Relaxed structures from a DFT study of gaseous Hf(NH2)2(NMe2)2; name: diamidobis(dimethylamido)hafnium

They can include metastable forms and fragments. An ion may have rearranged or come apart. Learned potentials proposed many of the starting structures.

The neutral form of Hf(NH2)2(NMe2)2 (4 C, 16 H, 1 Hf and 4 N atoms, singlet), relaxed in ωB97X-D3(BJ):
25
pbc="F F F"
Hf 0.664 0.237 0.473
N 2.107 -0.946 1.34
H 2.424 -1.84 0.988
H 2.699 -0.679 2.115
N 1.106 2.229 0.794
H 0.626 2.826 1.455
H 1.785 2.793 0.3
C -0.418 -0.782 -2.362
N 0.609 -0.217 -1.517
C 1.802 0.173 -2.243
H -1.3 -1.052 -1.761
H -0.07 -1.7 -2.877
H -0.747 -0.072 -3.148
H 2.276 -0.683 -2.762
H 2.563 0.582 -1.548
H 1.599 0.958 -2.999
C -2.207 0.642 0.696
N -1.152 -0.153 1.301
C -1.623 -1.045 2.335
H -1.793 1.306 -0.087
H -2.717 1.293 1.433
H -2.979 0.013 0.211
H -2.369 -1.767 1.946
H -2.105 -0.494 3.167
H -0.781 -1.619 2.751

The cation of Hf(NH2)2(NMe2)2 (4 C, 16 H, 1 Hf and 4 N atoms, charge +1, doublet), relaxed in ωB97X-D3(BJ):
25
pbc="F F F"
Hf 0.854 0.634 0.375
N 2.489 -0.188 1.227
H 2.984 0.185 2.03
H 3.034 -0.966 0.872
N 0.482 2.561 0.857
H 0.868 3.029 1.67
H -0.003 3.262 0.309
C -0.414 0.934 -2.321
N 0.504 0.129 -1.525
C 1.111 -0.976 -2.254
H -0.847 1.746 -1.709
H -1.25 0.325 -2.707
H 0.097 1.404 -3.179
H 0.342 -1.668 -2.641
H 1.783 -1.55 -1.595
H 1.708 -0.613 -3.108
C -2.201 0.056 1.232
N -0.867 -0.491 1.245
C -0.758 -1.831 1.765
H -2.2 1.086 0.854
H -2.621 0.046 2.254
H -2.856 -0.574 0.603
H -1.451 -2.505 1.23
H -1.058 -1.835 2.83
H 0.271 -2.201 1.684
